Relaxed surfaces of FeAlCoCrTb4O12 (P-1)

Miller indices refer to the conventional cell with roughly a = 5.2 Å, b = 5.5 Å, c = 7.5 Å, alpha = 90.0°, beta = 90.2°, gamma = 90.0°. A slab's termination, or an adsorbate's site, needn't be the most stable one. Unless it was free, the lattice is the bulk crystal's, which may come from another functional.

A (1-12) slab (4 Al, 4 Co, 4 Cr, 4 Fe, 48 O and 16 Tb atoms, net moment 8 μB), relaxed in r2SCAN+rVV10:
80
Lattice="7.5438 0 0 0.3253 10.5793 0 0 0 25.7064" pbc="T T F"
O 1.847 1.998 7.905
O 5.775 5.618 7.941
O 2.043 7.387 7.92
O 5.301 0.286 7.957
O 7.54 9.095 8.366
Tb 7.574 6.672 8.706
Fe 1.784 3.596 8.796
Tb 3.937 6.658 8.769
Tb 7.145 1.193 8.919
O 7.304 3.494 8.859
Al 5.563 4.111 8.94
O 3.64 4.372 8.887
Cr 1.805 8.994 8.9
Co 5.788 9.31 8.932
Tb 3.461 0.986 9.036
O 3.815 9.165 9.241
O 5.104 2.417 9.785
O 1.379 0.158 9.902
O 5.955 7.638 9.937
O 1.307 5.4 10.009
O 6.203 10.344 10.412
O 2.031 2.756 10.533
O 1.475 8.117 10.532
O 5.754 4.904 10.569
O 3.618 6.538 10.983
Tb 3.706 4.105 11.296
Tb 7.665 4.032 11.384
O 3.447 0.708 11.481
Al 1.608 1.195 11.499
Fe 5.377 1.296 11.49
O 7.329 1.759 11.483
Co 1.755 6.512 11.523
Cr 5.523 6.563 11.547
Tb 3.405 9.041 11.604
Tb 7.311 8.969 11.774
O 7.429 6.544 12.069
O 2.049 4.922 12.569
O 5.274 8.229 12.571
O 1.475 10.256 12.552
O 4.901 2.781 12.683
O 2.223 7.627 13.024
O 1.85 2.179 13.136
O 5.075 5.486 13.138
O 5.649 0.152 13.155
O 7.238 3.864 13.637
Tb 7.356 1.439 13.933
Tb 3.718 1.367 14.102
Cr 1.601 3.846 14.16
Co 5.368 3.896 14.184
O 7.338 8.65 14.224
Fe 1.746 9.113 14.217
Al 5.515 9.214 14.207
O 3.677 9.7 14.226
Tb 7.002 6.377 14.323
Tb 3.417 6.303 14.41
O 3.505 3.871 14.723
O 1.37 5.505 15.137
O 5.649 2.292 15.174
O 5.092 7.652 15.173
O 0.92 0.065 15.295
O 5.816 5.008 15.697
O 1.168 2.77 15.769
O 5.744 10.25 15.805
O 2.019 7.992 15.921
O 3.308 1.243 16.466
Tb 3.662 9.423 16.671
Co 1.336 1.098 16.774
Cr 5.318 1.414 16.806
O 3.483 6.036 16.819
Al 1.561 6.297 16.767
O 7.363 6.914 16.848
Tb 7.522 9.215 16.788
Tb 3.186 3.751 16.937
Fe 5.34 6.812 16.91
Tb 7.093 3.736 17
O 7.127 1.314 17.34
O 1.822 10.122 17.75
O 5.08 3.021 17.787
O 1.348 4.791 17.766
O 5.276 8.41 17.802

A (112) slab (4 Al, 4 Co, 4 Cr, 4 Fe, 48 O and 16 Tb atoms, net moment 8 μB), relaxed in r2SCAN+rVV10:
80
Lattice="7.5429 0 0 -0.398 10.6292 0 0 0 25.6737" pbc="T T F"
O 5.447 2.985 7.91
O 1.63 4.734 7.913
O 1.512 10.095 7.932
O 5.587 8.331 8.021
O 3.741 6.421 8.349
Tb 3.68 4.066 8.709
Tb 7.289 3.99 8.762
Fe 1.896 6.371 8.835
O 3.933 0.843 8.922
Cr 1.987 1.048 8.865
Co 5.734 1.429 8.919
O 0.105 1.752 8.906
Tb 3.723 9.228 8.947
Al 5.446 6.799 8.978
Tb -0.094 9.058 9.01
O -0.196 6.587 9.137
O 5.349 5.094 9.85
O 1.927 8.119 9.853
O 5.786 10.398 9.898
O 2.399 2.784 10.017
O 4.973 7.741 10.445
O 1.694 0.192 10.529
O 5.497 2.317 10.538
O 2.232 5.462 10.527
O 0.112 3.928 10.98
Tb -0.043 1.453 11.295
Tb 3.62 1.397 11.376
O -0.157 8.693 11.447
Al 1.944 3.9 11.506
Fe 5.744 3.98 11.543
Tb 0.309 6.483 11.537
Co 1.703 9.198 11.481
Cr 5.494 9.27 11.501
O 3.561 9.77 11.48
Tb 3.902 6.373 11.797
O 3.794 3.937 12.028
O 1.65 2.355 12.541
O 5.978 5.648 12.548
O 2.173 7.634 12.526
O 6.32 0.148 12.695
O 1.474 5.037 12.979
O 6.144 2.83 13.133
O 5.223 8.18 13.148
O 1.418 10.165 13.126
O 4 1.248 13.646
Tb 3.494 9.44 13.877
Fe 2.051 1.205 14.131
Tb 7.087 9.331 14.137
Al 5.85 1.284 14.167
O 3.835 6.044 14.194
Cr 1.903 6.544 14.173
Co 5.693 6.616 14.193
O 0.011 7.121 14.227
Tb 4.174 3.787 14.298
Tb 0.295 3.732 14.379
O 0.139 1.256 14.694
O 2.297 2.868 15.135
O 6.101 4.993 15.145
O 5.164 10.352 15.146
O 2.423 8.073 15.229
O 5.395 2.401 15.656
O 2.445 0.09 15.824
O 1.611 5.416 15.776
O 5.469 7.695 15.821
O 0.05 9.227 16.536
Tb 3.673 6.586 16.727
Tb -0.053 6.756 16.663
Al 1.95 9.015 16.696
O 0.146 3.433 16.768
Co 2.061 3.755 16.754
Cr 5.807 4.137 16.809
O 3.861 4.342 16.751
Fe 5.501 9.443 16.839
Tb 0.505 1.195 16.912
Tb 4.114 1.119 16.965
O 3.655 9.393 17.325
O 5.884 5.719 17.742
O 1.81 7.483 17.653
O 6.164 0.45 17.761
O 2.347 2.199 17.763

A (11-2) slab (4 Al, 4 Co, 4 Cr, 4 Fe, 48 O and 16 Tb atoms, net moment 8 μB), relaxed in r2SCAN+rVV10:
80
Lattice="7.5429 0 0 0.3003 10.5985 0 0 0 25.6032" pbc="T T F"
O 5.846 10.074 7.825
O 1.898 3.078 7.946
O 5.97 4.846 7.903
O 2.026 8.379 7.861
O 4.026 6.735 8.309
Tb 4.004 9.086 8.673
Tb 7.709 9.149 8.736
O 0.247 0.847 8.809
Fe 5.741 1.091 8.78
O 3.901 1.7 8.837
Co 2.238 6.803 8.837
Al 1.982 1.568 8.89
Tb 4.088 3.976 8.874
Cr 5.806 6.432 8.875
Tb 0.32 4.176 8.955
O 0.272 6.671 9.157
O 2.352 5.123 9.788
O 6.228 2.863 9.893
O 5.653 8.184 9.907
O 2.733 10.482 9.894
O 5.365 5.421 10.377
O 5.54 0.266 10.518
O 1.743 2.382 10.498
O 2.602 7.717 10.457
O 0.409 9.287 10.942
Tb 7.528 1.147 11.265
Tb 3.669 1.212 11.364
O 4.07 3.454 11.445
Al 5.912 3.96 11.435
O 0.186 4.552 11.421
Fe 2.129 4.054 11.469
Tb 0.681 6.772 11.523
Cr 2.309 9.33 11.482
Co 6.095 9.26 11.468
Tb 4.322 6.872 11.713
O 4.226 9.309 11.991
O 6.359 7.633 12.422
O 1.703 0.346 12.565
O 6.374 2.531 12.601
O 2.611 5.648 12.59
O 5.631 5.038 13.013
O 1.868 8.154 13.002
O 6.538 10.34 13.039
O 1.882 3.052 13.181
O 4.016 1.377 13.612
Tb 3.919 3.813 13.89
Co 2.146 1.425 14.135
Cr 5.932 1.355 14.121
Tb 7.56 3.914 14.081
Fe 6.112 6.632 14.134
O 0.512 6.133 14.183
Al 2.329 6.726 14.168
O 4.171 7.231 14.158
Tb 4.572 9.473 14.239
Tb 0.713 9.539 14.338
O 0.29 1.398 14.661
O 5.639 2.968 15.146
O 6.498 8.303 15.105
O 2.701 10.419 15.085
O 2.876 5.264 15.226
O 5.508 0.203 15.709
O 2.589 2.502 15.696
O 2.013 7.822 15.711
O 5.889 5.562 15.815
O 0.426 4.015 16.446
Tb 0.378 6.509 16.648
Cr 2.435 4.253 16.728
Tb 4.153 6.709 16.729
Al 6.259 9.117 16.713
Co 6.003 3.882 16.766
O 4.341 8.985 16.766
Fe 2.5 9.594 16.824
O 0.451 9.839 16.795
Tb 0.532 1.537 16.867
Tb 4.237 1.599 16.931
O 4.216 3.951 17.295
O 6.215 2.306 17.742
O 2.271 5.84 17.701
O 6.343 7.608 17.658
O 2.396 0.612 17.778

A (010) slab (2 Al, 2 Co, 2 Cr, 2 Fe, 24 O and 8 Tb atoms, net moment 4 μB), relaxed in r2SCAN+rVV10 with the first 16 atoms held:
40
Lattice="5.209 0 0 -0.0181 7.4746 0 0 0 25.8059" pbc="T T F"
Tb 0.091 1.913 11.182
O 2.089 5.603 11.387
Fe 2.605 0.037 11.528
Co 2.596 3.774 11.528
O 3.103 1.945 11.669
Tb 5.101 5.635 11.874
O 1.036 3.41 12.614
O 0.996 0.415 12.66
O 3.607 4.163 13.146
O 3.661 7.163 13.203
Tb 2.525 1.934 13.9
O 0.473 5.695 14.112
Al 0.001 0.055 14.256
Cr -0.008 3.792 14.256
O 4.72 1.889 14.4
Tb 2.668 5.651 14.612
O 3.447 3.903 7.877
O 3.512 7.35 7.945
Tb 2.7 1.874 8.524
O 0.42 5.695 8.612
Cr 5.061 3.854 8.845
O 4.885 1.864 8.864
Al 5.037 7.403 8.913
Tb 2.599 5.626 9.056
O 1.484 0.367 9.806
O 1.557 3.383 9.919
O 4.186 4.11 10.49
O 4.197 7.17 10.493
O 1.533 0.409 15.26
O 1.589 3.451 15.294
O 4.139 4.145 15.896
O 4.154 7.144 15.864
Tb 0.034 1.94 16.722
Fe 2.463 0.17 16.939
Co 2.479 3.737 16.917
O 2.238 5.619 16.897
O 3.056 1.957 17.173
Tb 0.067 5.637 17.249
O 0.844 0.179 17.9
O 0.909 3.628 17.888
